Relaxed surfaces of Si15Ge2GaTe2 (C2/m)

Miller indices refer to the conventional cell with roughly a = 12.9 Å, b = 3.9 Å, c = 35.2 Å, beta = 92.0°. A slab's termination, or an adsorbate's site, needn't be the most stable one. Unless it was free, the lattice is the bulk crystal's, which may come from another functional.

A (001) slab (2 Ga, 4 Ge, 30 Si and 4 Te atoms), relaxed in r2SCAN+D4:
40
Lattice="3.8672 0 0 -1.9336 6.4712 0 0 0 47.2254" pbc="T T F"
Te 0 2.359 7.129
Te 0 5.716 8.606
Si 1.934 1.765 8.663
Ga 1.934 5.245 10.348
Ge 1.934 2.87 10.76
Si 0 2.307 12.031
Ge 1.934 6.446 12.44
Si 0 5.83 13.686
Si 0 3.504 14.057
Si 1.934 2.894 15.272
Si 1.934 0.56 15.703
Si 1.934 6.437 16.918
Si 1.934 4.094 17.307
Si 0 3.5 18.527
Si 0 1.162 18.948
Si 1.934 0.568 20.164
Si 0 4.697 20.561
Si 1.934 4.104 21.78
Si 1.934 1.765 22.196
Si 0 1.171 23.413
Si 1.934 5.3 23.812
Si 0 4.707 25.03
Si 0 2.368 25.446
Si 1.934 1.774 26.665
Si 0 5.903 27.061
Si 1.934 5.309 28.278
Si 1.934 2.971 28.698
Si 0 2.377 29.919
Si 0 0.034 30.308
Si 0 5.911 31.522
Si 0 3.577 31.954
Si 1.934 2.967 33.169
Si 1.934 0.641 33.54
Ge 0 0.025 34.786
Si 1.934 4.164 35.195
Ge 0 3.602 36.465
Ga 0 1.227 36.877
Te 1.934 0.755 38.62
Si 0 4.706 38.562
Te 1.934 4.112 40.097
